Relaxed structures from a DFT study of an adlayer of Cp on Al-terminated Al3Ti(110)

They can include metastable forms and reference structures, such as a clean host or a free molecule. Learned potentials proposed many of the starting structures, and made any amorphous part.

A slab (Al66C35H35Ti18), relaxed in rev-vdW-DF2 with the first 48 atoms held:
154
Lattice="10.842 0 0 -2.7105 12.9145 0 0 0 27.5" pbc="T T F"
Al 1.355 2.152 6
Al 4.066 2.152 6
Al 6.776 2.152 6
Al 9.487 2.152 6
Al -1.355 6.457 6
Al 1.355 6.457 6
Al 4.066 6.457 6
Al 6.776 6.457 6
Al -1.355 10.762 6
Al 1.355 10.762 6
Al 4.066 10.762 6
Al 6.776 10.762 6
Al 0 0 7.355
Ti 2.711 0 7.355
Al 5.421 0 7.355
Ti 8.132 0 7.355
Ti 0 4.305 7.355
Al 2.71 4.305 7.355
Ti 5.421 4.305 7.355
Al 8.132 4.305 7.355
Al 0 8.61 7.355
Ti 2.711 8.61 7.355
Al 5.421 8.61 7.355
Ti 8.131 8.61 7.355
Al 1.355 2.152 8.71
Al 4.066 2.152 8.71
Al 6.776 2.152 8.71
Al 9.487 2.152 8.71
Al -1.355 6.457 8.71
Al 1.355 6.457 8.71
Al 4.066 6.457 8.71
Al 6.776 6.457 8.71
Al -1.355 10.762 8.71
Al 1.355 10.762 8.71
Al 4.066 10.762 8.71
Al 6.776 10.762 8.71
Ti 0 0 10.066
Al 2.711 0 10.066
Ti 5.421 0 10.066
Al 8.132 0 10.066
Al 0 4.305 10.066
Ti 2.71 4.305 10.066
Al 5.421 4.305 10.066
Ti 8.132 4.305 10.066
Ti 0 8.61 10.066
Al 2.711 8.61 10.066
Ti 5.421 8.61 10.066
Al 8.131 8.61 10.066
Al 9.48 2.149 11.282
Al 1.337 2.141 11.437
Al 4.07 2.147 11.433
Al 6.796 2.158 11.448
Al 1.352 6.438 11.378
Al 4.061 6.427 11.415
Al 6.783 6.466 11.373
Al 9.48 6.463 11.401
Al -1.361 10.762 11.362
Al 1.349 10.764 11.381
Al 4.065 10.773 11.389
Al 6.77 10.778 11.368
Ti 2.701 0.046 12.749
Ti -0.014 4.296 12.71
Ti 5.422 4.301 12.74
Ti 2.7 8.572 12.738
Ti 8.138 8.599 12.839
Ti 5.411 12.912 12.802
Al 2.705 4.231 12.94
Al 8.112 4.328 12.926
Al 0.009 8.581 12.929
Al 5.409 8.62 12.938
Al -2.705 12.89 12.913
Al 5.399 0.091 13.038
Al 9.487 2.184 13.842
Al 6.746 6.444 14.018
Al 4.004 10.659 14.043
Al -1.342 10.752 14.024
Al 6.771 10.759 14.027
Al -1.279 6.315 14.085
Al 1.41 6.435 14.098
Al 1.357 10.703 14.051
Al 4.073 6.509 14.175
Al 1.268 2.04 14.295
Al 6.793 2.258 14.29
Al 4.015 2.263 14.414
H 8.253 8.877 14.812
H 8.024 0.135 15.064
C 8.127 7.814 15.253
C 5.356 12.032 15.523
H 2.127 4.6 15.83
H -0.588 7.685 15.93
H 5.995 8.039 15.888
H 1.066 12.186 15.927
H 8.678 2.391 16.02
C 9.254 7.256 16.015
H -1.455 12.041 15.989
H 7.423 4.728 16.125
C 6.956 7.557 16.067
C -0.862 11.131 16.114
C 0.604 11.201 16.055
C 6.552 11.498 16.137
H 3.221 11.764 16.138
H 4.66 5.248 16.238
C 2.449 5.574 16.183
C 4.236 11.379 16.152
H 7.479 12.07 16.158
H 5.206 0.477 16.319
C 0.907 2.293 16.327
C 7.598 2.474 16.269
H 5.19 3.13 16.334
H -0.041 4.369 16.254
C 3.848 5.982 16.264
H 1.981 2.565 16.454
C 4.311 2.513 16.576
C 7.281 3.84 16.733
C 0.042 3.411 16.765
C 4.538 1.106 16.899
C 1.091 10.207 16.939
C 1.696 6.441 16.992
C -1.182 10.112 17.046
H 2.137 9.969 17.096
C 4.75 10.5 17.147
C 6.133 10.573 17.143
H 0.629 6.354 17.177
C 8.74 6.727 17.232
C 3.871 7.091 17.176
C 0.609 1.221 17.292
C 7.365 6.924 17.265
H 8.661 9.787 17.32
H 1.178 0.303 17.389
C 7.321 1.626 17.448
H 7.521 0.56 17.511
H 4.76 7.614 17.515
C 0.005 9.539 17.52
C 2.577 7.371 17.593
C 3.552 3.017 17.721
H 4.15 9.889 17.816
H 6.785 10.025 17.819
C 10.19 3.034 17.883
H 3.266 4.052 17.885
C 6.813 3.778 18.02
H 9.329 6.248 18.014
C 3.877 0.778 18.065
H 6.701 6.62 18.071
C -0.308 1.674 18.205
H 0.06 8.697 18.207
H 2.293 8.151 18.294
H 9.455 3.635 18.414
C 6.852 2.411 18.466
H 1.117 12.705 18.524
C 3.308 1.979 18.595
H 6.438 4.605 18.622
H 10.151 1.116 19.06
H 6.53 2.062 19.446
H 2.749 2.055 19.527

A slab (Al66C35H35Ti18), relaxed in rev-vdW-DF2 with the first 48 atoms held:
154
Lattice="10.842 0 0 -2.7105 12.9145 0 0 0 27.5" pbc="T T F"
Al 1.355 2.152 6
Al 4.066 2.152 6
Al 6.776 2.152 6
Al 9.487 2.152 6
Al -1.355 6.457 6
Al 1.355 6.457 6
Al 4.066 6.457 6
Al 6.776 6.457 6
Al -1.355 10.762 6
Al 1.355 10.762 6
Al 4.066 10.762 6
Al 6.776 10.762 6
Al 0 0 7.355
Ti 2.711 0 7.355
Al 5.421 0 7.355
Ti 8.132 0 7.355
Ti 0 4.305 7.355
Al 2.71 4.305 7.355
Ti 5.421 4.305 7.355
Al 8.132 4.305 7.355
Al 0 8.61 7.355
Ti 2.711 8.61 7.355
Al 5.421 8.61 7.355
Ti 8.131 8.61 7.355
Al 1.355 2.152 8.71
Al 4.066 2.152 8.71
Al 6.776 2.152 8.71
Al 9.487 2.152 8.71
Al -1.355 6.457 8.71
Al 1.355 6.457 8.71
Al 4.066 6.457 8.71
Al 6.776 6.457 8.71
Al -1.355 10.762 8.71
Al 1.355 10.762 8.71
Al 4.066 10.762 8.71
Al 6.776 10.762 8.71
Ti 0 0 10.066
Al 2.711 0 10.066
Ti 5.421 0 10.066
Al 8.132 0 10.066
Al 0 4.305 10.066
Ti 2.71 4.305 10.066
Al 5.421 4.305 10.066
Ti 8.132 4.305 10.066
Ti 0 8.61 10.066
Al 2.711 8.61 10.066
Ti 5.421 8.61 10.066
Al 8.131 8.61 10.066
Al 1.345 2.134 11.334
Al 1.36 10.768 11.296
Al 4.066 2.147 11.44
Al 9.503 2.129 11.395
Al 6.801 2.16 11.449
Al 6.763 6.449 11.358
Al 1.352 6.458 11.368
Al 4.07 6.457 11.386
Al 9.479 6.454 11.422
Al -1.354 10.745 11.445
Al 4.065 10.787 11.372
Al 6.757 10.757 11.382
Ti -0.002 4.338 12.725
Ti 5.434 4.29 12.735
Ti 8.113 8.603 12.709
Ti -0.01 12.887 12.741
Ti 2.697 8.588 12.803
Ti 8.139 0.003 12.865
Al -0.03 8.545 12.927
Al 5.407 8.601 12.926
Al 5.403 0.142 12.989
Al 2.707 4.27 12.959
Al 8.151 4.292 13.002
Al 8.145 12.792 12.969
Al 1.301 10.776 13.845
Al 1.34 2.086 13.953
Al 6.772 6.436 14.008
Al 3.977 10.755 13.996
Al 9.587 2.151 14.088
Al 1.352 6.395 14.083
Al 4.118 6.356 14.083
Al 6.795 10.64 14.056
Al 9.461 6.438 14.245
Al 3.978 2.217 14.306
Al 6.763 2.257 14.314
Al -1.337 10.59 14.36
H 8.155 0.131 15.066
C 5.26 12.011 15.472
H 7.151 8.344 15.767
C 0.187 2.27 15.892
H 1.318 2.397 15.913
H -1.12 8.105 15.983
H 2.591 9.157 16
H 3.101 12.207 15.984
C 2.727 8.09 16.093
C 6.289 11.245 16.14
C 4.009 11.615 16.073
H 8.265 2.638 16.158
H -0.334 4.469 16.167
C 1.689 7.131 16.23
C 9.079 7.24 16.217
C 3.961 7.423 16.178
H 4.933 7.908 16.196
H 7.322 11.577 16.186
H 1.267 12.658 16.231
H 6.74 4.771 16.291
C 3.702 6.023 16.342
C 7.639 7.55 16.334
H 1.312 10.606 16.27
H -0.983 11.899 16.299
C 3.899 1.996 16.384
H 4.976 2.228 16.41
C 7.18 2.548 16.36
C 2.291 5.854 16.389
H 0.652 7.388 16.417
H 4.449 5.253 16.53
C -0.95 10.805 16.453
C -0.362 3.465 16.582
H 1.769 4.918 16.575
H 0.234 0.142 16.659
C 3.614 0.609 16.773
C -0.128 1.152 16.803
C 0.398 10.322 16.794
C 6.669 3.843 16.853
C 5.659 10.434 17.129
C 4.292 10.675 17.104
C 3.184 2.796 17.39
C 9.387 6.477 17.414
H 7.259 0.581 17.517
C 6.945 1.62 17.487
H 3.268 3.868 17.508
C 7.158 6.958 17.494
C -1.776 10.31 17.564
H -0.471 6.11 17.697
H 8.02 10.532 17.725
C 9.913 3.067 17.76
H 6.167 9.745 17.801
H 3.553 10.233 17.769
C 2.815 0.594 17.887
C 10.055 1.637 17.896
H 6.133 6.994 17.86
C 0.353 9.574 17.942
C 6.16 3.676 18.112
C 8.234 6.29 18.148
C 2.559 1.956 18.276
H 1.195 9.076 18.421
C -1.002 9.576 18.425
H -0.272 12.623 18.399
C 6.335 2.299 18.507
H 9.377 3.708 18.458
H 9.7 1.051 18.742
H 5.692 4.446 18.727
H 1.974 2.263 19.142
H 8.149 5.724 19.073
H -1.35 9.074 19.327
H 6.013 1.872 19.456

A slab (Al66C35H35Ti18), relaxed in rev-vdW-DF2 with the first 48 atoms held:
154
Lattice="10.842 0 0 -2.7105 12.9145 0 0 0 27.5" pbc="T T F"
Al 1.355 2.152 6
Al 4.066 2.152 6
Al 6.776 2.152 6
Al 9.487 2.152 6
Al -1.355 6.457 6
Al 1.355 6.457 6
Al 4.066 6.457 6
Al 6.776 6.457 6
Al -1.355 10.762 6
Al 1.355 10.762 6
Al 4.066 10.762 6
Al 6.776 10.762 6
Al 0 0 7.355
Ti 2.711 0 7.355
Al 5.421 0 7.355
Ti 8.132 0 7.355
Ti 0 4.305 7.355
Al 2.71 4.305 7.355
Ti 5.421 4.305 7.355
Al 8.132 4.305 7.355
Al 0 8.61 7.355
Ti 2.711 8.61 7.355
Al 5.421 8.61 7.355
Ti 8.131 8.61 7.355
Al 1.355 2.152 8.71
Al 4.066 2.152 8.71
Al 6.776 2.152 8.71
Al 9.487 2.152 8.71
Al -1.355 6.457 8.71
Al 1.355 6.457 8.71
Al 4.066 6.457 8.71
Al 6.776 6.457 8.71
Al -1.355 10.762 8.71
Al 1.355 10.762 8.71
Al 4.066 10.762 8.71
Al 6.776 10.762 8.71
Ti 0 0 10.066
Al 2.711 0 10.066
Ti 5.421 0 10.066
Al 8.132 0 10.066
Al 0 4.305 10.066
Ti 2.71 4.305 10.066
Al 5.421 4.305 10.066
Ti 8.132 4.305 10.066
Ti 0 8.61 10.066
Al 2.711 8.61 10.066
Ti 5.421 8.61 10.066
Al 8.131 8.61 10.066
Al 6.772 2.134 11.44
Al 9.484 2.131 11.429
Al 1.356 2.153 11.392
Al 4.057 2.152 11.351
Al -1.344 6.461 11.376
Al 1.36 6.464 11.379
Al 4.067 6.471 11.38
Al 6.771 6.459 11.391
Al -1.355 10.749 11.375
Al 1.358 10.752 11.352
Al 4.074 10.76 11.36
Al 6.769 10.76 11.366
Ti 0.011 4.258 12.731
Ti 5.418 4.297 12.701
Ti -0.017 12.904 12.694
Ti 2.699 8.591 12.841
Ti 8.115 0.016 12.855
Al 2.724 4.282 12.911
Al -0.014 8.572 12.89
Al 5.426 8.593 12.925
Ti 8.135 8.571 12.868
Al 5.398 0.018 12.956
Al 0.002 0.05 12.976
Al 8.127 4.186 12.971
Al 4.063 2.113 13.994
Al 1.332 6.326 14.033
Al 4.125 6.373 14.033
Al 1.286 10.746 14.018
Al 6.777 10.749 14.005
Al 4.014 10.751 13.997
Al 6.783 6.344 14.094
Al 9.5 6.298 14.054
Al -1.374 10.79 14.086
Al 1.396 2.231 14.18
Al 9.478 2.122 14.3
Al 6.692 2.265 14.353
H 2.627 8.828 14.961
H 8.059 0.126 15.13
C 2.718 7.803 15.421
C 5.341 12.003 15.553
H -0.955 8.622 15.777
H 7.263 9.018 15.817
C 9.144 7.855 15.95
H 1.25 11.908 15.905
H -0.034 1.383 16.028
C 3.609 2.273 15.983
H 4.845 7.905 15.986
C 7.756 8.068 15.961
H -1.23 12.249 16.009
H 4.367 3.085 16.068
H -0.293 4.085 16.092
C 1.612 7.147 16.074
C 3.911 7.357 16.075
H 0.628 7.598 16.089
C 0.636 11.025 16.131
H 3.19 11.859 16.126
C 4.175 11.4 16.152
C 6.492 11.382 16.165
H 7.479 11.84 16.165
H 7.783 2.962 16.307
H 1.926 3.74 16.264
C 9.385 6.491 16.328
C 7.124 6.839 16.342
C -0.813 11.264 16.252
C 9.934 1.937 16.417
C 2.246 2.701 16.364
H 5.764 4.737 16.387
C 6.719 2.679 16.455
C 8.139 5.892 16.586
H -0.505 6.049 16.6
H 4.795 0.531 16.707
H 6.107 6.728 16.696
C 3.888 1.116 16.786
C -0.689 3.342 16.782
H 7.993 4.884 16.948
C 5.929 3.827 16.956
C 2.149 6.315 17.104
C 3.533 6.445 17.106
C 4.623 10.473 17.137
C 0.99 10.129 17.177
C 6.009 10.47 17.153
H 1.983 9.726 17.359
C -1.244 10.525 17.381
H 7.054 0.709 17.543
C 1.861 1.882 17.452
C 6.61 1.698 17.551
C 2.839 0.898 17.672
C 9.46 1.314 17.653
H 9.277 0.253 17.791
H 1.569 5.688 17.781
H 4.215 5.932 17.779
H 3.989 9.874 17.787
H 6.62 9.86 17.815
H 8.589 10.515 17.784
C -0.157 9.814 17.916
H 0.959 1.99 18.047
C 9.765 3.535 18.089
C 5.471 3.554 18.223
H 2.777 0.096 18.407
C 5.879 2.23 18.584
C 9.369 2.271 18.636
H 9.748 4.485 18.625
H -0.205 9.114 18.749
H 4.847 4.199 18.843
H 5.631 1.725 19.517
H 9.026 2.106 19.656

A slab (Al66C35H35Ti18), relaxed in rev-vdW-DF2 with the first 48 atoms held:
154
Lattice="10.842 0 0 -2.7105 12.9145 0 0 0 27.5" pbc="T T F"
Al 1.355 2.152 6
Al 4.066 2.152 6
Al 6.776 2.152 6
Al 9.487 2.152 6
Al -1.355 6.457 6
Al 1.355 6.457 6
Al 4.066 6.457 6
Al 6.776 6.457 6
Al -1.355 10.762 6
Al 1.355 10.762 6
Al 4.066 10.762 6
Al 6.776 10.762 6
Al 0 0 7.355
Ti 2.711 0 7.355
Al 5.421 0 7.355
Ti 8.132 0 7.355
Ti 0 4.305 7.355
Al 2.71 4.305 7.355
Ti 5.421 4.305 7.355
Al 8.132 4.305 7.355
Al 0 8.61 7.355
Ti 2.711 8.61 7.355
Al 5.421 8.61 7.355
Ti 8.131 8.61 7.355
Al 1.355 2.152 8.71
Al 4.066 2.152 8.71
Al 6.776 2.152 8.71
Al 9.487 2.152 8.71
Al -1.355 6.457 8.71
Al 1.355 6.457 8.71
Al 4.066 6.457 8.71
Al 6.776 6.457 8.71
Al -1.355 10.762 8.71
Al 1.355 10.762 8.71
Al 4.066 10.762 8.71
Al 6.776 10.762 8.71
Ti 0 0 10.066
Al 2.711 0 10.066
Ti 5.421 0 10.066
Al 8.132 0 10.066
Al 0 4.305 10.066
Ti 2.71 4.305 10.066
Al 5.421 4.305 10.066
Ti 8.132 4.305 10.066
Ti 0 8.61 10.066
Al 2.711 8.61 10.066
Ti 5.421 8.61 10.066
Al 8.131 8.61 10.066
Al 1.354 2.142 11.32
Al 6.766 10.745 11.347
Al 1.35 10.751 11.304
Al 6.8 2.147 11.446
Al 9.518 2.136 11.399
Al 4.067 2.152 11.434
Al -1.351 6.468 11.38
Al 1.359 6.48 11.373
Al 4.057 6.473 11.391
Al 6.765 6.467 11.382
Al -1.354 10.743 11.452
Al 4.058 10.763 11.467
Ti 0.023 4.336 12.712
Ti 5.426 4.284 12.729
Ti 0.012 12.902 12.71
Ti 8.166 0.011 12.767
Ti 2.697 8.612 12.826
Ti 8.114 8.583 12.848
Al 8.162 4.237 12.941
Al -0.031 8.621 12.936
Al 5.41 8.598 12.925
Al -2.682 12.872 12.897
Al 5.458 0.116 13.044
Al 2.716 4.285 12.994
Al 1.36 2.103 13.922
Al 1.348 10.838 13.866
Al 4.119 6.335 14.043
Al 1.336 6.419 14.025
Al 6.77 10.786 13.968
Al 9.575 2.086 14.103
Al 6.781 6.329 14.082
Al 9.492 6.393 14.101
Al 3.996 2.163 14.249
Al -1.357 10.834 14.32
Al 4.087 10.796 14.308
Al 6.783 2.268 14.354
H 2.707 8.854 14.908
C 2.702 7.814 15.354
C 0.189 2.285 15.815
H 1.332 2.241 15.873
C 3.87 7.248 15.997
H 0.603 7.845 16.04
H 4.821 7.773 15.978
H 6.674 8.714 16.043
H 8.212 2.974 16.128
H 0.165 4.527 16.103
C 1.556 7.323 16.072
C 7.345 7.862 16.096
C 8.745 7.941 16.104
H -1.507 8.848 16.053
H -0.878 12.286 16.15
H 7.936 0.357 16.251
C 3.948 2.1 16.301
C 6.975 6.489 16.325
C 9.264 6.622 16.335
H 1.149 10.588 16.273
H 4.965 2.536 16.363
C 7.261 2.489 16.411
C 4.11 10.881 16.436
C -1.023 11.222 16.399
H 3.623 11.872 16.376
C -0.124 3.56 16.506
C 8.165 5.75 16.488
H 6.273 11.574 16.463
H 10.67 0.179 16.556
H 5.988 6.118 16.583
H 1.741 12.822 16.578
H 8.24 4.702 16.734
H -0.572 6.378 16.655
C 7.389 1.091 16.829
C 10.571 1.24 16.751
C 0.189 10.501 16.786
C 3.883 0.769 16.917
C 5.52 10.896 16.862
H 2.864 3.985 16.951
C 3.034 2.924 17.111
C 3.411 6.434 17.078
C 2.026 6.477 17.123
H 2.416 9.728 17.415
C 3.472 9.957 17.373
C 6.566 3.137 17.535
C -1.968 10.93 17.474
H 6.304 4.19 17.602
H 7.89 11.368 17.584
C 10.154 3.272 17.718
H 4.048 5.88 17.768
H 1.4 5.952 17.845
C 10.062 1.839 17.868
C -0.045 9.786 17.938
C 5.69 10.013 17.906
C 3.033 0.809 17.992
C 6.771 0.912 18.042
C 2.524 2.15 18.125
C 4.415 9.448 18.233
H 6.628 9.773 18.402
C -1.387 10.064 18.37
C 6.288 2.188 18.491
H 9.816 3.995 18.461
H 0.657 9.132 18.455
H 0.064 12.882 18.636
H 3.959 12.884 18.581
H 9.633 1.328 18.728
H 1.832 2.483 18.898
H 4.23 8.728 19.03
H -1.854 9.652 19.265
H 5.739 2.362 19.416

A slab (Al66C40H40Ti18), relaxed in rev-vdW-DF2 with the first 48 atoms held:
164
Lattice="10.842 0 0 -2.7105 12.9145 0 0 0 27.5" pbc="T T F"
Al 1.355 2.152 6
Al 4.066 2.152 6
Al 6.776 2.152 6
Al 9.487 2.152 6
Al -1.355 6.457 6
Al 1.355 6.457 6
Al 4.066 6.457 6
Al 6.776 6.457 6
Al -1.355 10.762 6
Al 1.355 10.762 6
Al 4.066 10.762 6
Al 6.776 10.762 6
Al 0 0 7.355
Ti 2.711 0 7.355
Al 5.421 0 7.355
Ti 8.132 0 7.355
Ti 0 4.305 7.355
Al 2.71 4.305 7.355
Ti 5.421 4.305 7.355
Al 8.132 4.305 7.355
Al 0 8.61 7.355
Ti 2.711 8.61 7.355
Al 5.421 8.61 7.355
Ti 8.131 8.61 7.355
Al 1.355 2.152 8.71
Al 4.066 2.152 8.71
Al 6.776 2.152 8.71
Al 9.487 2.152 8.71
Al -1.355 6.457 8.71
Al 1.355 6.457 8.71
Al 4.066 6.457 8.71
Al 6.776 6.457 8.71
Al -1.355 10.762 8.71
Al 1.355 10.762 8.71
Al 4.066 10.762 8.71
Al 6.776 10.762 8.71
Ti 0 0 10.066
Al 2.711 0 10.066
Ti 5.421 0 10.066
Al 8.132 0 10.066
Al 0 4.305 10.066
Ti 2.71 4.305 10.066
Al 5.421 4.305 10.066
Ti 8.132 4.305 10.066
Ti 0 8.61 10.066
Al 2.711 8.61 10.066
Ti 5.421 8.61 10.066
Al 8.131 8.61 10.066
Al 4.058 2.159 11.283
Al 6.796 10.788 11.346
Al 1.348 2.146 11.441
Al 6.752 2.121 11.413
Al 9.491 2.153 11.416
Al -1.33 6.442 11.393
Al 4.069 6.441 11.384
Al 1.374 10.753 11.394
Al 1.366 6.442 11.534
Al -1.35 10.789 11.455
Al 4.08 10.772 11.471
Al 6.785 6.44 11.562
Ti 8.17 0.01 12.735
Ti 8.124 8.634 12.73
Ti 0.045 12.88 12.718
Al 8.135 4.116 12.83
Al 2.697 4.209 12.842
Ti -0.027 4.26 12.799
Ti 5.372 4.269 12.758
Ti 2.738 8.593 12.81
Al 0.048 0.018 12.892
Al 0 8.529 12.896
Al 5.431 8.62 12.899
Al 2.758 12.798 12.925
Al 4.13 2.087 13.823
Al 4.131 6.515 13.984
Al 9.164 6.464 13.972
Al 6.752 10.765 13.972
Al 1.323 10.681 14.089
Al 6.802 2.007 14.208
Al 9.519 2.096 14.238
H 0.98 5.758 14.165
Al 1.428 2.096 14.313
Al -1.433 10.639 14.267
Al 4.049 10.705 14.335
H 5.389 4.126 14.659
C 5.371 5.242 15.067
Al 6.995 7.731 15.064
H 7.588 5.184 15.173
C 0.677 5.824 15.238
Al 1.926 7.648 15.262
H -1.911 12.671 15.337
C 6.698 5.624 15.638
H -0.633 7.64 15.689
H 2.573 0.585 15.838
C -0.539 6.543 15.752
H 4.349 12.519 15.773
H 8.905 3.859 15.949
H 1.73 12.674 15.867
C -2.14 11.831 16.003
H 4.384 2.546 16.123
H 1.7 4.016 16.062
H 6.326 3.39 16.209
C 0.937 4.785 16.168
H 3.432 4.993 16.21
C 4.493 5.228 16.238
C 3.75 11.695 16.196
C 2.316 1.566 16.262
C 7.05 2.578 16.258
C 8.489 2.909 16.282
H 6.522 12.344 16.323
H 6.857 9.718 16.42
C 2.348 12.036 16.495
C 3.468 2.369 16.694
C 7.438 11.916 16.724
C 6.844 8.698 16.847
H -0.096 11.355 16.776
C -0.779 5.978 17.044
H 2.749 9.101 16.98
C -1.16 11.412 16.977
C 6.577 5.615 17.051
C 2.039 8.279 17.199
C 6.861 1.623 17.32
C 9.071 2.147 17.303
C 0.088 4.923 17.276
H 0.138 9.514 17.278
C 1.461 1.504 17.448
C 5.238 5.449 17.397
H -1.799 8.592 17.404
H 4.657 8.553 17.416
C 4.263 11.136 17.437
H 0.582 0.878 17.524
H 5.901 1.199 17.605
H 10.117 2.199 17.582
H 5.28 10.804 17.591
C 5.691 8.443 17.72
C 8.012 8.438 17.704
H 7.393 5.75 17.754
H 9.369 6.404 17.762
C 0.771 8.781 17.763
C 2.077 11.671 17.802
C 8.081 1.349 17.92
C 3.262 2.8 17.981
C 7.666 11.525 18.033
H 0.131 4.317 18.177
H 3.477 6.823 18.186
C 2.53 7.343 18.235
C -1.799 11.184 18.182
H 1.141 11.826 18.335
C 2.012 2.261 18.448
H 4.854 5.471 18.413
C 3.256 11.099 18.376
H 3.943 3.414 18.566
H 8.247 0.643 18.731
H 6.923 11.463 18.828
C 7.576 8.051 18.948
C 6.135 8.068 18.961
C 0.538 8.184 18.97
H -1.332 10.825 19.098
C 1.633 7.292 19.264
H 1.599 2.406 19.447
H 3.332 10.686 19.382
H -0.33 8.35 19.608
H 5.506 7.799 19.81
H 8.207 7.789 19.797
H 1.725 6.679 20.161

A slab (Al66C40H40Ti18), relaxed in rev-vdW-DF2 with the first 48 atoms held:
164
Lattice="10.842 0 0 -2.7105 12.9145 0 0 0 27.5" pbc="T T F"
Al 1.355 2.152 6
Al 4.066 2.152 6
Al 6.776 2.152 6
Al 9.487 2.152 6
Al -1.355 6.457 6
Al 1.355 6.457 6
Al 4.066 6.457 6
Al 6.776 6.457 6
Al -1.355 10.762 6
Al 1.355 10.762 6
Al 4.066 10.762 6
Al 6.776 10.762 6
Al 0 0 7.355
Ti 2.711 0 7.355
Al 5.421 0 7.355
Ti 8.132 0 7.355
Ti 0 4.305 7.355
Al 2.71 4.305 7.355
Ti 5.421 4.305 7.355
Al 8.132 4.305 7.355
Al 0 8.61 7.355
Ti 2.711 8.61 7.355
Al 5.421 8.61 7.355
Ti 8.131 8.61 7.355
Al 1.355 2.152 8.71
Al 4.066 2.152 8.71
Al 6.776 2.152 8.71
Al 9.487 2.152 8.71
Al -1.355 6.457 8.71
Al 1.355 6.457 8.71
Al 4.066 6.457 8.71
Al 6.776 6.457 8.71
Al -1.355 10.762 8.71
Al 1.355 10.762 8.71
Al 4.066 10.762 8.71
Al 6.776 10.762 8.71
Ti 0 0 10.066
Al 2.711 0 10.066
Ti 5.421 0 10.066
Al 8.132 0 10.066
Al 0 4.305 10.066
Ti 2.71 4.305 10.066
Al 5.421 4.305 10.066
Ti 8.132 4.305 10.066
Ti 0 8.61 10.066
Al 2.711 8.61 10.066
Ti 5.421 8.61 10.066
Al 8.131 8.61 10.066
Al 4.037 2.161 11.31
Al 9.456 2.172 11.327
Al -1.347 10.772 11.34
Al 4.074 10.767 11.346
Al 6.726 2.118 11.444
Al 4.076 6.446 11.412
Al -1.329 6.464 11.408
Al 1.312 2.133 11.452
Al 1.371 6.449 11.521
Al 1.373 10.769 11.493
Al 6.786 10.791 11.469
Al 6.787 6.441 11.562
Ti 8.133 0.008 12.711
Ti 0.004 12.892 12.719
Al 2.66 4.217 12.848
Ti -0.069 4.288 12.789
Ti 5.346 4.276 12.799
Ti 2.747 8.612 12.812
Ti 8.115 8.658 12.754
Al 8.088 4.156 12.863
Al 0.016 8.56 12.921
Al 5.444 8.632 12.927
Al -2.681 12.874 12.882
Al 2.734 12.869 12.911
Al 4.062 2.073 13.88
Al 9.52 2.098 13.921
Al 4.08 6.527 14.036
Al 9.023 6.457 13.968
Al -1.317 10.697 13.966
Al 4.115 10.753 13.963
H 0.856 5.842 14.143
Al 1.336 2.121 14.279
Al 6.771 2.106 14.285
Al 1.407 10.835 14.442
Al 6.815 10.932 14.364
H 5.401 4.061 14.71
C 5.285 5.18 15.093
Al 6.861 7.689 15.137
C 0.526 5.892 15.212
Al 1.802 7.674 15.25
H 7.492 5.138 15.466
H 7.373 12.873 15.628
C -0.7 6.608 15.708
H -0.784 7.703 15.683
H 1.952 12.763 15.671
C 6.545 5.587 15.792
H 1.928 0.532 15.875
H 7.483 0.691 16.001
H 1.467 4.023 16.005
H 3.251 4.855 16.028
C 0.709 4.797 16.099
C 4.286 5.159 16.163
H 4.161 11.31 16.245
H -1.265 11.421 16.182
C 7.347 11.933 16.209
C 1.77 1.555 16.257
C 7.182 1.707 16.309
H 3.951 2.281 16.269
H 9.222 2.772 16.307
C 1.928 11.836 16.275
H 6.794 9.754 16.459
C -2.202 11.474 16.743
C 2.976 2.226 16.762
C 8.264 2.58 16.799
C 3.231 11.409 16.814
C -1.034 5.973 16.94
C 6.646 8.744 16.875
H 2.396 9.271 16.972
C 1.726 8.403 17.143
H 4.398 8.834 17.139
C -0.208 4.881 17.154
C 6.26 5.603 17.183
H -0.231 9.561 17.185
H 5.282 1.121 17.414
H -0.184 1.211 17.38
C 0.81 1.651 17.363
C 6.173 1.739 17.373
C 4.896 5.408 17.391
C 6.48 11.988 17.4
H 5.467 12.371 17.428
C 1.075 11.938 17.469
H 0.061 12.324 17.489
H 9.068 6.362 17.635
C 5.364 8.604 17.58
H 8.729 8.483 17.721
C 0.415 8.833 17.673
C 7.66 8.409 17.884
C 2.728 2.715 18.02
C 7.885 3.12 18.001
H -0.239 4.206 18.001
H 6.989 5.779 17.966
H 3.21 7.006 18.139
C -2.321 11.212 18.082
C 2.235 7.476 18.178
C 3.128 11.207 18.166
C 1.39 2.34 18.396
C 6.591 2.594 18.358
H 4.401 5.41 18.358
C 7.18 11.542 18.489
H 3.436 3.262 18.641
H 8.464 3.817 18.604
C 1.79 11.546 18.571
H -1.534 10.844 18.738
H 3.923 10.848 18.819
C 0.184 8.209 18.869
C 5.604 8.199 18.868
C 7.028 8.072 19.055
C 1.311 7.364 19.178
H 6.054 2.819 19.279
H 0.922 2.562 19.355
H -0.697 8.332 19.499
H 6.793 11.454 19.504
H 4.847 8.013 19.63
H 1.414 11.503 19.592
H 7.516 7.783 19.987
H 1.404 6.743 20.07
